Relaxed surfaces of Zr5Pb3S (P63/mcm)

Miller indices refer to the conventional cell with roughly a = 8.7 Å, c = 6.1 Å. A slab's termination, or an adsorbate's site, needn't be the most stable one. Unless it was free, the lattice is the bulk crystal's, which may come from another functional.

A (11-22) slab (18 Pb, 6 S and 30 Zr atoms), relaxed in r2SCAN with the first 18 atoms held:
54
Lattice="10.5606 0 0 0 14.9807 0 0 0 21.4405" pbc="T T F"
Pb 3.63 7.49 9.981
Zr 8.744 5.624 10.098
Zr 8.744 9.357 10.098
Pb 2.934 2.988 10.469
Pb 2.934 11.993 10.469
Zr 2.581 0 10.716
S 5.216 0 10.72
Zr 7.85 0 10.724
Zr 10.496 2.497 10.72
Zr 5.216 4.994 10.72
S 10.496 7.49 10.72
Zr 5.216 9.987 10.72
Zr 10.496 12.484 10.72
Pb 7.498 2.988 10.971
Pb 7.498 11.993 10.971
Zr 1.687 5.624 11.343
Zr 1.687 9.357 11.343
Pb 6.801 7.49 11.459
Pb 7.28 0 7.449
S 3.652 0 7.835
Pb 6.365 4.558 7.788
Pb 6.365 10.423 7.788
Zr 1.9 1.788 8.057
S 8.78 7.49 8.12
Zr 1.9 13.193 8.057
Pb 0.426 4.464 8.224
Pb 0.426 10.517 8.224
Zr 8.553 2.592 8.27
Zr 3.415 4.994 8.308
Zr 3.415 9.987 8.308
Zr 8.553 12.389 8.27
Zr 0.831 7.49 8.507
Zr 6.322 7.49 8.5
Pb 10.228 0 8.768
Zr 5.239 1.852 8.915
Zr 5.239 13.128 8.915
Zr 5.192 1.852 12.526
Zr 5.192 13.128 12.526
Pb 0.203 0 12.672
Zr 4.11 7.49 12.941
Zr 9.6 7.49 12.934
Zr 7.016 4.994 13.133
Zr 7.016 9.987 13.133
Zr 1.878 2.592 13.17
Pb 10.005 4.464 13.216
Pb 10.005 10.517 13.216
Zr 1.878 12.389 13.17
S 1.651 7.49 13.321
Zr 8.532 1.788 13.384
Zr 8.532 13.193 13.384
S 6.779 0 13.606
Pb 4.066 4.558 13.653
Pb 4.066 10.423 13.653
Pb 3.151 0 13.992

A (11-22) slab (18 Pb, 6 S and 30 Zr atoms), relaxed in r2SCAN with the first 31 atoms held:
54
Lattice="10.5606 0 0 0 14.9807 0 0 0 21.4405" pbc="T T F"
Pb 7.28 0 6.199
Pb 6.365 4.558 6.538
Pb 6.365 10.423 6.538
S 3.652 0 6.585
Zr 1.9 1.788 6.807
Zr 1.9 13.193 6.807
S 8.78 7.49 6.87
Zr 8.553 2.592 7.02
Pb 0.426 4.464 6.974
Pb 0.426 10.517 6.974
Zr 8.553 12.389 7.02
Zr 3.415 4.994 7.058
Zr 3.415 9.987 7.058
Zr 6.322 7.49 7.25
Zr 0.831 7.49 7.257
Pb 10.228 0 7.518
Zr 5.239 1.852 7.665
Zr 5.239 13.128 7.665
Pb 3.63 7.49 8.731
Zr 8.744 5.624 8.848
Zr 8.744 9.357 8.848
Pb 2.934 2.988 9.219
Pb 2.934 11.993 9.219
Zr 2.581 0 9.466
S 5.216 0 9.47
Zr 7.85 0 9.474
Zr 10.496 2.497 9.47
Zr 5.216 4.994 9.47
S 10.496 7.49 9.47
Zr 5.216 9.987 9.47
Zr 10.496 12.484 9.47
Pb 7.431 3.01 9.631
Pb 7.431 11.971 9.631
Zr 1.692 5.633 10.241
Zr 1.692 9.348 10.241
Pb 6.841 7.49 10.424
Zr 5.191 1.866 11.272
Zr 5.191 13.115 11.272
Pb 0.184 0 11.415
Zr 4.058 7.49 11.705
Zr 9.66 7.49 11.712
Zr 1.865 2.584 11.917
Zr 6.992 4.888 11.903
Zr 6.992 10.093 11.903
Zr 1.865 12.397 11.917
Pb 9.974 4.455 11.962
Pb 9.974 10.526 11.962
Zr 8.493 1.799 12.075
Zr 8.493 13.181 12.075
S 1.626 7.49 12.201
S 6.762 0 12.349
Pb 4.047 4.552 12.41
Pb 4.047 10.429 12.41
Pb 3.142 0 12.734

A (11-22) slab with H added as an adsorbate (1 H, 18 Pb, 6 S and 30 Zr atoms), relaxed in r2SCAN with the first 31 atoms held:
55
Lattice="10.5606 0 0 0 14.9807 0 0 0 21.4405" pbc="T T F"
Pb 7.28 0 6.199
Pb 6.365 4.558 6.538
Pb 6.365 10.423 6.538
S 3.652 0 6.585
Zr 1.9 1.788 6.807
Zr 1.9 13.193 6.807
S 8.78 7.49 6.87
Zr 8.553 2.592 7.02
Pb 0.426 4.464 6.974
Pb 0.426 10.517 6.974
Zr 8.553 12.389 7.02
Zr 3.415 4.994 7.058
Zr 3.415 9.987 7.058
Zr 6.322 7.49 7.25
Zr 0.831 7.49 7.257
Pb 10.228 0 7.518
Zr 5.239 1.852 7.665
Zr 5.239 13.128 7.665
Pb 3.63 7.49 8.731
Zr 8.744 5.624 8.848
Zr 8.744 9.357 8.848
Pb 2.934 2.988 9.219
Pb 2.934 11.993 9.219
Zr 2.581 0 9.466
S 5.216 0 9.47
Zr 7.85 0 9.474
Zr 10.496 2.497 9.47
Zr 5.216 4.994 9.47
S 10.496 7.49 9.47
Zr 5.216 9.987 9.47
Zr 10.496 12.484 9.47
Pb 7.434 3.009 9.601
Pb 7.432 11.971 9.633
Zr 1.677 5.629 10.218
Zr 1.688 9.356 10.228
Pb 6.847 7.489 10.423
Zr 5.213 1.896 11.329
Zr 5.178 13.1 11.269
Pb 0.181 0.007 11.419
Zr 4.078 7.486 11.7
Zr 9.658 7.474 11.711
Zr 1.852 2.576 11.919
Zr 6.976 4.84 11.899
Zr 6.99 10.087 11.902
Zr 1.861 12.395 11.919
Pb 9.974 4.452 11.965
Pb 9.975 10.515 11.965
Zr 8.439 1.816 12.09
Zr 8.516 13.171 12.076
S 1.632 7.495 12.175
Pb 3.976 4.581 12.387
Pb 4.04 10.424 12.415
S 6.763 14.917 12.354
H 6.702 2.889 12.566
Pb 3.143 14.978 12.744

A (11-22) slab with H added as an adsorbate (1 H, 18 Pb, 6 S and 30 Zr atoms), relaxed in r2SCAN with the first 31 atoms held:
55
Lattice="10.5606 0 0 0 14.9807 0 0 0 21.4405" pbc="T T F"
Pb 7.28 0 6.199
Pb 6.365 4.558 6.538
Pb 6.365 10.423 6.538
S 3.652 0 6.585
Zr 1.9 1.788 6.807
Zr 1.9 13.193 6.807
S 8.78 7.49 6.87
Zr 8.553 2.592 7.02
Pb 0.426 4.464 6.974
Pb 0.426 10.517 6.974
Zr 8.553 12.389 7.02
Zr 3.415 4.994 7.058
Zr 3.415 9.987 7.058
Zr 6.322 7.49 7.25
Zr 0.831 7.49 7.257
Pb 10.228 0 7.518
Zr 5.239 1.852 7.665
Zr 5.239 13.128 7.665
Pb 3.63 7.49 8.731
Zr 8.744 5.624 8.848
Zr 8.744 9.357 8.848
Pb 2.934 2.988 9.219
Pb 2.934 11.993 9.219
Zr 2.581 0 9.466
S 5.216 0 9.47
Zr 7.85 0 9.474
Zr 10.496 2.497 9.47
Zr 5.216 4.994 9.47
S 10.496 7.49 9.47
Zr 5.216 9.987 9.47
Zr 10.496 12.484 9.47
Pb 7.433 11.967 9.626
Pb 7.434 3.027 9.669
Zr 1.71 5.642 10.239
Zr 1.69 9.344 10.224
Pb 6.806 7.519 10.326
Zr 5.19 1.829 11.285
Zr 5.201 13.106 11.271
Pb 0.199 0 11.424
Zr 9.58 7.372 11.75
Zr 4.042 7.482 11.709
Zr 1.95 2.57 11.929
Pb 10.081 4.365 11.95
Zr 7.149 5.038 11.946
Zr 6.972 10.089 11.899
Pb 9.96 10.477 11.945
Zr 1.84 12.371 11.914
Zr 8.517 1.795 12.083
Zr 8.509 13.152 12.073
S 1.603 7.481 12.192
S 6.793 14.962 12.333
Pb 4.156 4.551 12.42
Pb 4.034 10.424 12.406
Pb 3.157 14.942 12.742
H 8.12 6.578 12.886

A (11-22) slab with H added as an adsorbate (1 H, 18 Pb, 6 S and 30 Zr atoms), relaxed in r2SCAN with the first 31 atoms held:
55
Lattice="10.5606 0 0 0 14.9807 0 0 0 21.4405" pbc="T T F"
Pb 7.28 0 6.199
Pb 6.365 4.558 6.538
Pb 6.365 10.423 6.538
S 3.652 0 6.585
Zr 1.9 1.788 6.807
Zr 1.9 13.193 6.807
S 8.78 7.49 6.87
Zr 8.553 2.592 7.02
Pb 0.426 4.464 6.974
Pb 0.426 10.517 6.974
Zr 8.553 12.389 7.02
Zr 3.415 4.994 7.058
Zr 3.415 9.987 7.058
Zr 6.322 7.49 7.25
Zr 0.831 7.49 7.257
Pb 10.228 0 7.518
Zr 5.239 1.852 7.665
Zr 5.239 13.128 7.665
Pb 3.63 7.49 8.731
Zr 8.744 5.624 8.848
Zr 8.744 9.357 8.848
Pb 2.934 2.988 9.219
Pb 2.934 11.993 9.219
Zr 2.581 0 9.466
S 5.216 0 9.47
Zr 7.85 0 9.474
Zr 10.496 2.497 9.47
Zr 5.216 4.994 9.47
S 10.496 7.49 9.47
Zr 5.216 9.987 9.47
Zr 10.496 12.484 9.47
Pb 7.432 3.036 9.672
Pb 7.432 11.945 9.672
Zr 1.701 5.64 10.233
Pb 6.79 7.49 10.225
Zr 1.701 9.341 10.233
Zr 5.192 1.841 11.283
Zr 5.192 13.14 11.283
Pb 0.195 0 11.428
Zr 4.054 7.49 11.701
Zr 9.578 7.49 11.743
Zr 1.889 2.6 11.92
Zr 7.069 5.098 11.93
Zr 7.069 9.883 11.93
Zr 1.889 12.38 11.92
Pb 10.012 4.446 11.968
Pb 10.012 10.535 11.968
Zr 8.515 1.814 12.083
Zr 8.515 13.167 12.083
S 1.612 7.49 12.187
S 6.797 0 12.337
Pb 4.113 4.552 12.409
Pb 4.113 10.428 12.409
Pb 3.149 0 12.743
H 7.862 7.49 12.847

A (11-22) slab (18 Pb, 6 S and 30 Zr atoms), relaxed in HSE06+D4 with the first 31 atoms held:
54
Lattice="10.5606 0 0 0 14.9807 0 0 0 21.4405" pbc="T T F"
Pb 7.28 0 6.199
Pb 6.365 4.558 6.538
Pb 6.365 10.423 6.538
S 3.652 0 6.585
Zr 1.9 1.788 6.807
Zr 1.9 13.193 6.807
S 8.78 7.49 6.87
Zr 8.553 2.592 7.02
Pb 0.426 4.464 6.974
Pb 0.426 10.517 6.974
Zr 8.553 12.389 7.02
Zr 3.415 4.994 7.058
Zr 3.415 9.987 7.058
Zr 6.322 7.49 7.25
Zr 0.831 7.49 7.257
Pb 10.228 0 7.518
Zr 5.239 1.852 7.665
Zr 5.239 13.128 7.665
Pb 3.63 7.49 8.731
Zr 8.744 5.624 8.848
Zr 8.744 9.357 8.848
Pb 2.934 2.988 9.219
Pb 2.934 11.993 9.219
Zr 2.581 0 9.466
S 5.216 0 9.47
Zr 7.85 0 9.474
Zr 10.496 2.497 9.47
Zr 5.216 4.994 9.47
S 10.496 7.49 9.47
Zr 5.216 9.987 9.47
Zr 10.496 12.484 9.47
Pb 7.429 3.017 9.606
Pb 7.429 11.963 9.606
Zr 1.686 5.637 10.174
Zr 1.686 9.344 10.174
Pb 6.831 7.49 10.384
Zr 5.207 1.862 11.239
Zr 5.207 13.118 11.239
Pb 0.195 0 11.383
Zr 4.058 7.49 11.675
Zr 9.642 7.49 11.676
Zr 1.88 2.571 11.894
Pb 9.971 4.465 11.87
Zr 6.997 4.893 11.87
Zr 6.997 10.088 11.87
Pb 9.971 10.516 11.87
Zr 1.88 12.41 11.894
Zr 8.509 1.799 12.024
Zr 8.509 13.181 12.024
S 1.628 7.49 12.119
S 6.799 0 12.234
Pb 4.043 4.549 12.355
Pb 4.043 10.431 12.355
Pb 3.164 0 12.684

A (11-22) slab with H added as an adsorbate (1 H, 18 Pb, 6 S and 30 Zr atoms), relaxed in HSE06+D4 with the first 31 atoms held:
55
Lattice="10.5606 0 0 0 14.9807 0 0 0 21.4405" pbc="T T F"
Pb 7.28 0 6.199
Pb 6.365 4.558 6.538
Pb 6.365 10.423 6.538
S 3.652 0 6.585
Zr 1.9 1.788 6.807
Zr 1.9 13.193 6.807
S 8.78 7.49 6.87
Zr 8.553 2.592 7.02
Pb 0.426 4.464 6.974
Pb 0.426 10.517 6.974
Zr 8.553 12.389 7.02
Zr 3.415 4.994 7.058
Zr 3.415 9.987 7.058
Zr 6.322 7.49 7.25
Zr 0.831 7.49 7.257
Pb 10.228 0 7.518
Zr 5.239 1.852 7.665
Zr 5.239 13.128 7.665
Pb 3.63 7.49 8.731
Zr 8.744 5.624 8.848
Zr 8.744 9.357 8.848
Pb 2.934 2.988 9.219
Pb 2.934 11.993 9.219
Zr 2.581 0 9.466
S 5.216 0 9.47
Zr 7.85 0 9.474
Zr 10.496 2.497 9.47
Zr 5.216 4.994 9.47
S 10.496 7.49 9.47
Zr 5.216 9.987 9.47
Zr 10.496 12.484 9.47
Pb 7.436 3.016 9.575
Pb 7.431 11.965 9.606
Zr 1.676 5.634 10.157
Zr 1.682 9.354 10.164
Pb 6.839 7.488 10.392
Zr 5.19 13.097 11.229
Zr 5.222 1.904 11.285
Pb 0.19 0.01 11.389
Zr 4.077 7.485 11.67
Zr 9.643 7.475 11.676
Zr 1.866 2.566 11.899
Pb 9.968 4.466 11.863
Zr 6.972 4.826 11.869
Zr 6.989 10.091 11.87
Pb 9.969 10.504 11.867
Zr 1.874 12.41 11.892
Zr 8.453 1.823 12.041
Zr 8.534 13.168 12.023
S 1.636 7.497 12.096
S 6.799 14.922 12.223
Pb 3.971 4.583 12.333
Pb 4.033 10.426 12.361
H 6.713 2.874 12.526
Pb 3.164 0.001 12.689
